Relaxed surfaces of AgZn2GaS4 (I-42m)

Miller indices refer to the conventional cell with roughly a = 5.6 Å, c = 10.7 Å. A slab's termination, or an adsorbate's site, needn't be the most stable one. Unless it was free, the lattice is the bulk crystal's, which may come from another functional.

A (001) slab with AgGaS4 beyond the crystal's formula (6 Ag, 6 Ga, 24 S and 10 Zn atoms), relaxed in r2SCAN+rVV10:
46
Lattice="5.5313 0 0 0 11.0627 0 0 0 30.2804" pbc="T T F"
S 4.074 1.707 8.379
S 1.457 9.356 8.379
Zn 2.766 0 8.525
S 2.058 4.754 8.522
S 3.474 6.308 8.522
Ag 0 0 9.691
Ag 0 5.531 9.792
Ga 2.932 3.021 9.85
Ga 2.6 8.042 9.85
S 1.529 1.588 11.066
S 4.003 9.474 11.066
S 4.166 4.109 11.379
S 1.366 6.953 11.379
Zn 2.766 0 12.331
Zn 0.098 2.735 12.525
Zn 5.433 8.328 12.525
Zn 2.766 5.531 12.599
S 4.253 1.243 13.673
S 1.278 9.82 13.673
S 1.308 4.219 13.865
S 4.223 6.843 13.865
Ga 0 0 15.089
Ag 2.933 2.766 15.14
Ag 2.598 8.297 15.14
Ga 0 5.531 15.191
S 1.308 1.312 16.416
S 4.223 9.751 16.416
S 4.253 4.288 16.607
S 1.278 6.774 16.607
Zn 2.766 0 17.681
Zn 0.098 2.796 17.755
Zn 5.433 8.266 17.755
Zn 2.766 5.531 17.95
S 4.166 1.422 18.901
S 1.366 9.641 18.901
S 1.529 3.943 19.215
S 4.003 7.12 19.215
Ga 2.932 2.51 20.43
Ga 2.6 8.552 20.43
Ag 0 0 20.489
Ag 0 5.531 20.589
S 2.058 0.777 21.758
Zn 2.766 5.531 21.756
S 3.474 10.286 21.758
S 4.074 3.825 21.901
S 1.457 7.238 21.901

A (001) slab with S4Zn2 beyond the crystal's formula (4 Ag, 4 Ga, 20 S and 10 Zn atoms), relaxed in r2SCAN+rVV10:
38
Lattice="5.5313 0 0 0 11.0627 0 0 0 27.5321" pbc="T T F"
S 4.779 4.773 7.281
S 0.758 6.266 7.277
Zn 2.769 5.521 8.435
Zn 5.282 3.296 8.995
Zn 0.254 7.754 8.98
S 4.04 1.56 9.578
S 1.483 9.499 9.563
S 1.65 4.094 9.871
S 3.884 6.962 9.859
Ag 5.521 11.048 10.868
Ga 2.648 8.416 11.144
Ga 2.881 2.643 11.164
Ag 0.009 5.543 11.152
S 1.457 1.412 12.436
S 4.049 9.64 12.441
S 4.09 4.024 12.534
S 1.464 7.047 12.538
Zn 0.055 2.732 13.767
Zn 2.821 5.565 13.765
Zn 5.477 8.331 13.768
Zn 2.711 11.028 13.764
S 4.23 1.25 14.994
S 1.324 4.273 14.998
S 4.223 6.885 15.096
S 1.283 9.719 15.091
Ag 2.774 2.754 16.38
Ga 0.115 5.654 16.368
Ga 5.414 10.943 16.388
Ag 2.755 8.312 16.664
S 1.118 1.335 17.673
S 4.415 4.203 17.661
S 1.274 6.737 17.954
S 4.248 9.861 17.969
Zn 2.516 5.001 18.537
Zn 3.019 0.543 18.552
Zn 0.003 2.776 19.097
S 3.524 2.031 20.255
S 2.014 3.524 20.251

A (001) slab (2 Ag, 2 Ga, 8 S and 4 Zn atoms), relaxed in r2SCAN+rVV10:
16
Lattice="5.5313 0 0 0 5.5313 0 0 0 24.9869" pbc="T T F"
Zn 0 2.766 8.342
S 1.651 1.41 8.393
S 3.88 4.121 8.393
Ag 0 0 9.719
Ga 2.766 2.766 9.857
S 4.083 1.48 11.216
S 1.449 4.052 11.216
Zn 2.766 0 12.46
Zn 0 2.766 12.527
S 1.317 1.286 13.771
S 4.214 4.245 13.771
Ga 0 0 15.13
Ag 2.766 2.766 15.268
Zn 2.766 0 16.645
S 4.417 1.355 16.594
S 1.114 4.176 16.594

A (001) slab with Ag4S10Zn4 beyond the crystal's formula (6 Ag, 2 Ga, 18 S and 8 Zn atoms), relaxed in r2SCAN+rVV10:
34
Lattice="5.5313 0 0 0 11.0627 0 0 0 27.7352" pbc="T T F"
S 0.071 5.532 8.854
Ag 2.869 2.834 9.327
Ag 2.809 8.229 9.325
S 1.269 1.173 9.697
S 4.41 9.888 9.698
S 4.479 4.336 10.143
S 1.199 6.726 10.141
Zn 2.838 11.061 10.942
Zn 0.267 2.496 11.224
Zn 5.41 8.566 11.226
Zn 2.837 5.534 11.398
S 4.105 1.425 12.433
S 1.575 9.636 12.434
S 1.549 3.987 12.543
S 4.132 7.076 12.545
Ag 0.075 0 13.868
Ga 2.841 2.658 13.866
Ag 0.076 5.531 13.868
Ga 2.841 8.405 13.87
S 4.132 3.986 15.19
S 1.549 7.076 15.192
S 1.575 1.427 15.301
S 4.105 9.638 15.302
Zn 2.837 5.528 16.338
Zn 5.41 2.497 16.509
Zn 0.267 8.566 16.511
Zn 2.838 0.002 16.793
S 1.199 4.336 17.594
S 4.479 6.726 17.592
S 4.41 1.175 18.038
S 1.269 9.889 18.039
Ag 2.809 2.834 18.41
Ag 2.869 8.229 18.408
S 0.071 5.531 18.882

A (001) slab with Ag2S6 beyond the crystal's formula (6 Ag, 4 Ga, 22 S and 8 Zn atoms, net moment 1.4 μB), relaxed in r2SCAN+rVV10:
40
Lattice="5.5313 0 0 0 11.0627 0 0 0 27.7352" pbc="T T F"
S 4.372 0.885 7.068
Ag 2.742 10.228 7.327
S 0.705 9.041 7.406
S 0.669 7.159 8.265
Ag 3.182 2.31 8.734
Ga 5.352 10.894 8.756
S 4.223 4.332 9.673
S 1.202 1.218 9.937
S 3.982 9.638 10.04
S 1.433 7.235 10.134
Zn 5.34 2.858 11.01
Zn 2.807 5.365 11.072
Zn 2.616 11.026 11.311
Zn 5.316 8.373 11.43
S 3.938 1.544 12.429
S 1.325 4.095 12.364
S 3.863 6.952 12.546
S 1.336 9.598 12.67
Ga 2.61 2.83 13.749
Ag 5.225 0 13.868
Ag 5.477 5.531 13.868
Ga 2.61 8.233 13.986
S 1.336 1.465 15.065
S 3.863 4.111 15.189
S 3.938 9.519 15.307
S 1.325 6.967 15.371
Zn 5.316 2.69 16.306
Zn 2.616 0.037 16.424
Zn 2.807 5.698 16.664
Zn 5.34 8.205 16.725
S 1.433 3.828 17.601
S 3.982 1.425 17.695
S 1.202 9.845 17.799
S 4.223 6.73 18.062
Ga 5.352 0.168 18.979
Ag 3.182 8.753 19.001
S 0.669 3.903 19.47
S 0.705 2.021 20.329
Ag 2.742 0.835 20.408
S 4.372 10.177 20.668

A (001) slab with S6 beyond the crystal's formula (4 Ag, 4 Ga, 22 S and 8 Zn atoms), relaxed in r2SCAN+rVV10:
38
Lattice="5.5313 0 0 0 11.0627 0 0 0 27.7352" pbc="T T F"
S 3.584 0.528 7.195
S 1.941 10.262 7.163
Ga 5.47 10.996 8.494
S 5.432 5.64 8.874
Ag 2.293 8.559 8.888
S 1.214 1.37 9.761
S 4.264 4.33 9.952
S 4.266 9.668 9.988
S 1.196 6.769 10.108
Zn 2.663 0.051 11.031
Zn 5.518 2.691 11.134
Zn 2.772 5.472 11.304
Zn 5.462 8.326 11.392
S 3.984 1.458 12.403
S 1.414 3.999 12.479
S 1.47 9.645 12.502
S 3.972 7.013 12.582
Ga 2.711 2.696 13.818
Ag 5.411 0 13.868
Ag 0.023 5.531 13.868
Ga 2.711 8.367 13.917
S 1.47 1.417 15.233
S 3.972 4.05 15.153
S 1.414 7.064 15.256
S 3.984 9.604 15.332
Zn 5.462 2.736 16.344
Zn 2.772 5.591 16.432
Zn 5.518 8.371 16.601
Zn 2.663 11.012 16.704
S 1.196 4.294 17.628
S 4.266 1.394 17.747
S 4.264 6.732 17.784
S 1.214 9.693 17.975
Ag 2.293 2.504 18.847
S 5.432 5.423 18.861
Ga 5.47 0.067 19.241
S 3.584 10.534 20.541
S 1.941 0.801 20.572

A (110) slab (3 Ag, 3 Ga, 12 S and 6 Zn atoms), relaxed in r2SCAN+rVV10 with the first 8 atoms held:
24
Lattice="6.5817 0 0 -1.9331 6.2914 0 0 0 24.3207" pbc="T T F"
S 5.476 0.817 11.111
Zn 3.291 0 11.254
Zn -0.967 3.146 11.254
S 1.219 3.962 11.397
Ag 0 0 13.209
S 2.352 0.871 13.209
Ga 2.324 3.146 13.209
S 4.507 3.787 13.209
S 1.127 4.03 6.837
S 5.54 0.769 7.414
Zn -0.616 3.033 7.798
Zn 1.568 5.989 7.798
Ag 2.087 3.321 9.035
S 2.167 0.748 9.348
S 4.57 4.001 9.348
Ga -1.925 6.285 9.273
S 1.185 3.988 14.983
Zn 3.268 0.021 15.212
Zn 5.588 3.161 15.212
S 5.471 0.821 15.345
Ga -1.594 6.041 16.649
Ag 2.601 2.942 16.702
S 2.275 0.575 17.225
S 4.767 3.948 17.225

A (102) slab (6 Ag, 6 Ga, 24 S and 12 Zn atoms), relaxed in r2SCAN+rVV10:
48
Lattice="5.5313 0 0 0 15.3123 0 0 0 24.1738" pbc="T T F"
S 1.019 5.752 6.813
S 1.615 2.086 7.044
S 1.465 13.156 7.291
S 1.354 9.419 7.371
Ag 0.38 0.078 7.652
Zn 0.318 3.748 7.713
Ga 0.279 7.528 7.819
Zn 0.294 11.381 7.959
Ag 2.497 5.626 8.852
Zn 2.647 1.786 9.04
S 4.134 3.677 9.237
S 3.962 11.395 9.217
Ga 2.686 13.339 9.156
S 4.154 7.563 9.304
Zn 2.752 9.44 9.253
S 4.008 15.186 9.261
S 1.226 1.792 10.976
Ga 5.449 3.644 11.098
S 1.241 5.526 11.114
S 1.457 13.356 11.102
Zn 5.463 15.142 11.103
S 1.424 9.258 11.179
Ag 5.518 11.338 11.213
Zn 5.47 7.457 11.274
Zn 2.705 5.52 12.9
Ag 2.752 1.64 12.961
S 4.19 3.72 12.995
S 4.007 7.451 13.06
Ga 2.683 9.334 13.076
Zn 2.698 13.148 13.071
S 4.222 14.934 13.072
S 3.992 11.186 13.198
Zn 5.518 3.538 14.921
S 1.388 5.415 14.87
S 1.368 9.301 14.937
S 1.242 13.104 14.913
S 1.196 1.582 14.957
Ga 5.451 14.951 15.018
Zn 5.413 11.192 15.134
Ag 5.263 7.352 15.322
Zn 3.06 1.596 16.215
Ga 3.045 5.45 16.354
Zn 3.083 9.23 16.46
Ag 3.146 12.9 16.522
S 4.12 3.559 16.803
S 4.231 15.134 16.883
S 4.38 10.892 17.13
S 3.785 7.226 17.36

A (101) slab (6 Ag, 6 Ga, 24 S and 12 Zn atoms), relaxed in r2SCAN+rVV10 with the first 22 atoms held:
48
Lattice="6.5817 0 0 -1.9331 10.0386 0 0 0 29.1076" pbc="T T F"
S 1.105 3.949 11.424
S 3.429 8.968 11.424
Ag 4.257 1.076 12.103
Ag 0 6.096 12.103
S 1.905 0.53 12.781
S 4.23 5.55 12.781
Zn 0.967 2.6 13.328
Zn 3.291 7.62 13.328
S 5.363 2.2 14.054
S 1.105 7.219 14.054
Ga 4.257 4.124 14.554
Ga 0 9.143 14.554
S 2.075 3.722 15.054
S 4.399 8.741 15.054
Zn 5.224 0.629 15.779
Zn 0.967 5.648 15.779
S 3.038 0.006 16.326
S 5.363 5.025 16.326
Ag 1.933 2.153 17.005
Ag 4.257 7.172 17.005
S 6.163 1.607 17.684
S 1.905 6.626 17.684
S 0.141 4.572 7.822
S 2.118 9.323 7.751
Ag 6.252 0.043 7.915
Zn 3.512 1.137 8.913
Zn -0.954 6.144 8.936
S 3.354 6.045 9.03
S 1.235 1.2 9.201
Ga 0.102 3.21 9.52
Ga 2.367 7.985 9.611
S 4.507 2.702 10.168
S 0.148 7.72 10.182
Zn 3.245 4.611 10.845
Zn -0.991 9.61 10.905
Zn 0.956 8.678 18.211
Zn 5.329 3.681 18.259
S 3.077 3.361 18.881
S -1.242 8.369 18.977
Ga 1.889 5.221 19.507
Ga 6.192 0.328 19.579
S 1.998 9.971 19.905
S -0.225 4.673 20.084
Zn 4.964 6.458 20.139
Zn 2.419 1.671 20.215
Ag 2.252 8.029 21.17
S 0.583 1.228 21.325
S 3.107 5.868 21.327

A (001) slab (3 Ag, 3 Ga, 12 S and 6 Zn atoms), relaxed in r2SCAN+rVV10:
24
Lattice="5.5313 0 0 0 5.5313 0 0 0 30.2804" pbc="T T F"
Zn 0 2.766 8.334
S 1.65 1.41 8.389
S 3.882 4.122 8.389
Ag 0 0 9.723
Ga 2.766 2.766 9.851
S 4.073 1.478 11.215
S 1.458 4.054 11.215
Zn 2.766 0 12.478
Zn 0 2.766 12.508
S 1.288 1.28 13.766
S 4.244 4.252 13.766
Ga 0 0 15.14
Ag 2.766 2.766 15.14
S 4.244 1.28 16.514
S 1.288 4.252 16.514
Zn 2.766 0 17.802
Zn 0 2.766 17.773
S 1.458 1.478 19.066
S 4.073 4.054 19.066
Ga 2.766 2.766 20.429
Ag 0 0 20.557
S 3.882 1.41 21.891
Zn 0 2.766 21.947
S 1.65 4.122 21.891
